Relaxed surfaces of AlB2Co2 (Cmmm)

Miller indices refer to the conventional cell with roughly a = 3.0 Å, b = 11.3 Å, c = 2.7 Å. A slab's termination, or an adsorbate's site, needn't be the most stable one. Unless it was free, the lattice is the bulk crystal's, which may come from another functional.

A (111) slab (12 Al, 24 B and 24 Co atoms), relaxed in r2SCAN with the first 20 atoms held:
60
Lattice="6.389 0 0 2.7862 7.0966 0 0 0 24.5762" pbc="T T F"
B 7.395 3.292 10.91
B 5.594 6.84 10.91
Co 2.508 1.82 11.03
Co 7.095 5.368 11.03
Al 4.847 0.775 11.313
Al 3.045 4.323 11.313
Co 5.384 3.278 11.596
Co 3.583 6.827 11.596
B 6.886 1.806 11.716
B 5.084 5.355 11.716
B 1.693 1.185 12.86
B 6.281 4.733 12.86
Co 1.393 3.261 12.98
Co 5.981 6.809 12.98
Al 3.732 2.216 13.263
Al 8.32 5.764 13.263
Co 6.071 1.171 13.546
Co 4.269 4.719 13.546
B 5.771 3.247 13.666
B 3.97 6.796 13.666
B 3.387 0.325 6.997
B 1.586 3.873 6.997
Al 5.372 1.254 7.333
Co 2.999 2.288 7.31
Al 3.571 4.802 7.333
Co 7.587 5.836 7.31
B 0.992 2.352 7.547
B 5.579 5.901 7.547
Co 1.369 0.298 7.77
Co 5.956 3.847 7.77
B 2.131 1.818 8.951
B 6.718 5.366 8.951
Co 3.636 0.347 9.13
Co 1.834 3.896 9.13
Al 4.2 2.843 9.335
Al 8.788 6.392 9.335
Co 6.543 1.863 9.612
Co 4.742 5.412 9.612
B 1.599 0.352 9.772
B 6.187 3.9 9.772
B 6.979 2.639 14.804
B 5.178 6.187 14.804
Co 2.035 1.128 14.964
Co 6.623 4.676 14.964
Al 4.378 0.148 15.242
Al 2.577 3.696 15.242
Co 4.943 2.644 15.446
Co 3.142 6.192 15.446
B 6.448 1.173 15.625
B 4.647 4.722 15.625
Co 7.21 2.693 16.806
Co 5.408 6.241 16.806
B 1.198 0.639 17.029
B 5.785 4.187 17.029
Al 3.206 1.737 17.244
Al 7.794 5.286 17.244
Co 5.579 0.703 17.266
Co 3.778 4.251 17.266
B 5.191 2.666 17.58
B 3.39 6.214 17.58

A (041) slab (12 Al, 24 B and 24 Co atoms), relaxed in r2SCAN with the first 20 atoms held:
60
Lattice="5.904 0 0 1.4864 7.7443 0 0 0 24.3572" pbc="T T F"
B 2.947 1.997 10.877
B 5.899 1.997 10.877
Co 1.477 7.623 11.05
Co 4.429 7.623 11.05
Al 2.952 5.517 11.212
Al 5.904 5.517 11.212
Co 1.475 3.412 11.373
Co 4.427 3.412 11.373
B 1.47 1.293 11.546
B 4.422 1.293 11.546
B 2.947 3.836 12.811
B 5.899 3.836 12.811
Co 2.943 1.718 12.984
Co 5.895 1.718 12.984
Al 2.952 7.356 13.145
Al 5.904 7.356 13.145
Co 1.475 5.251 13.307
Co 4.427 5.251 13.307
B 1.47 3.133 13.48
B 4.422 3.133 13.48
B 1.479 5.909 7.089
B 4.431 5.909 7.089
Al 2.946 1.684 7.217
Al 5.898 1.684 7.217
Co 1.477 3.828 7.337
Co 4.429 3.828 7.337
B 2.957 5.167 7.28
B 5.909 5.167 7.281
Co 2.959 7.272 7.58
Co 5.911 7.271 7.58
B 2.947 0.092 8.909
B 5.899 0.092 8.91
Al 2.95 3.636 9.244
Al 5.902 3.636 9.244
Co 1.467 5.756 9.216
Co 4.419 5.756 9.216
Co 1.483 1.516 9.448
Co 4.435 1.516 9.448
B 2.954 7.134 9.627
B 5.906 7.134 9.627
B 2.95 5.739 14.73
B 5.902 5.739 14.73
Co 2.935 3.614 14.91
Co 5.887 3.614 14.91
Al 1.467 1.493 15.114
Al 4.419 1.493 15.113
Co 1.485 7.117 15.141
Co 4.437 7.117 15.141
B 1.47 5.037 15.448
B 4.422 5.037 15.448
Co 2.945 5.602 16.777
Co 5.897 5.602 16.778
Co 2.941 1.301 17.02
Co 5.893 1.301 17.02
Al 1.471 3.445 17.141
Al 4.423 3.445 17.141
B 2.947 7.707 17.077
B 5.899 7.707 17.077
B 1.473 6.965 17.268
B 4.425 6.965 17.268

A (061) slab (14 Al, 28 B and 28 Co atoms), relaxed in r2SCAN with the first 26 atoms held:
70
Lattice="5.904 0 0 1.4864 9.7765 0 0 0 24.3735" pbc="T T F"
Co 1.475 4.523 10.28
Co 4.427 4.523 10.28
Co 2.943 0.997 10.662
Co 5.895 0.997 10.662
B 1.47 2.481 10.868
B 4.422 2.481 10.868
Al 2.952 8.741 11.237
Al 5.904 8.741 11.237
B 2.947 5.224 11.605
B 5.899 5.224 11.605
Co 1.475 6.709 11.811
Co 4.427 6.709 11.811
Co 2.943 3.182 12.194
Co 5.895 3.182 12.194
B 1.47 4.667 12.4
B 4.422 4.667 12.4
Al 1.466 1.15 12.768
Al 4.418 1.15 12.768
B 2.947 7.409 13.137
B 5.899 7.409 13.137
Co 1.475 8.894 13.343
Co 4.427 8.894 13.343
Co 2.943 5.367 13.725
Co 5.895 5.367 13.725
B 1.47 6.852 13.932
B 4.422 6.852 13.932
B 1.471 8.215 7.156
B 4.423 8.215 7.156
B 2.948 7.505 7.429
B 5.9 7.505 7.429
Co 2.949 9.562 7.403
Co 5.901 9.562 7.403
Co 1.47 6.27 7.841
Co 4.422 6.27 7.841
Al 2.947 4.219 8.046
Al 5.899 4.219 8.046
B 2.943 0.785 8.491
B 5.895 0.785 8.491
Co 1.479 2.275 8.813
Co 4.431 2.275 8.813
Co 1.471 8.572 9.261
Co 4.423 8.572 9.261
B 1.465 0.234 9.357
B 4.417 0.234 9.357
Al 2.947 6.525 9.707
Al 5.899 6.525 9.707
B 2.947 3.024 10.04
B 5.899 3.024 10.04
Al 1.468 3.36 14.324
Al 4.42 3.36 14.324
B 2.949 9.668 14.608
B 5.901 9.668 14.608
Co 2.945 1.327 14.744
Co 5.897 1.327 14.744
Co 2.937 7.61 15.244
Co 5.889 7.61 15.244
B 1.472 9.142 15.427
B 4.424 9.142 15.427
Al 1.468 5.602 15.969
Al 4.42 5.602 15.97
Co 2.941 3.539 16.239
Co 5.893 3.538 16.238
Co 1.461 0.154 16.624
Co 4.413 0.154 16.624
B 1.464 2.255 16.573
B 4.416 2.255 16.573
B 2.941 1.567 16.872
B 5.893 1.567 16.872
Al 1.479 8.069 17.42
Al 4.431 8.069 17.42

A (131) slab (12 Al, 24 B and 24 Co atoms), relaxed in r2SCAN with the first 22 atoms held:
60
Lattice="7.1417 0 0 -3.4897 7.0715 0 0 0 24.5238" pbc="T T F"
Al 0 2.014 10.511
Al 1.826 5.55 10.511
B 3.495 1.436 11.176
B -1.82 4.972 11.176
Co 2.199 3.117 11.276
Co -3.117 6.653 11.276
Co 4.943 2.925 11.497
Co -0.373 6.461 11.497
B 1.82 1.07 11.597
B 3.646 4.606 11.597
Al 5.316 0.492 12.262
Al 0 4.028 12.262
B 3.495 3.45 12.927
B -1.82 6.986 12.927
Co 0.373 1.595 13.027
Co 2.199 5.131 13.027
Co 3.117 1.404 13.248
Co -2.199 4.939 13.248
B 1.82 3.084 13.348
B 3.646 6.62 13.348
Al 5.316 2.507 14.013
Al 0 6.042 14.013
Al 1.728 1.306 7.08
B 3.661 0.452 7.746
B 5.335 0.815 7.712
B 0.022 4.397 7.672
Co 4.072 2.412 7.952
B -1.608 4.003 7.964
Co -1.205 6.065 7.971
Co -0.435 2.307 8.101
Co 1.289 5.91 8.195
Al 3.613 6.912 8.538
Al 1.86 3.533 8.568
B 5.34 2.954 9.434
Co 4.092 4.668 9.4
Co 2.188 1.139 9.532
B 0.012 6.555 9.475
Co 4.989 0.924 9.831
Co -0.383 4.451 9.799
B 3.636 2.632 9.855
B -1.693 6.169 9.863
Co 5.699 0.07 14.724
B 1.68 1.889 14.669
Co 0.326 3.597 14.693
B 3.519 5.424 14.66
Co 3.128 3.382 14.992
B 1.814 5.037 15.049
B -0.023 1.567 15.09
Co -2.266 6.925 15.123
Al 3.458 0.988 15.954
Al -1.787 4.68 15.985
Co 0.538 5.683 16.329
Co 5.75 2.214 16.423
B -0.217 0.518 16.56
Co 1.245 2.109 16.572
Co 3.032 5.527 16.552
B -0.019 3.706 16.812
B 1.655 4.069 16.779
B 5.295 0.124 16.852
Al 3.588 3.214 17.443
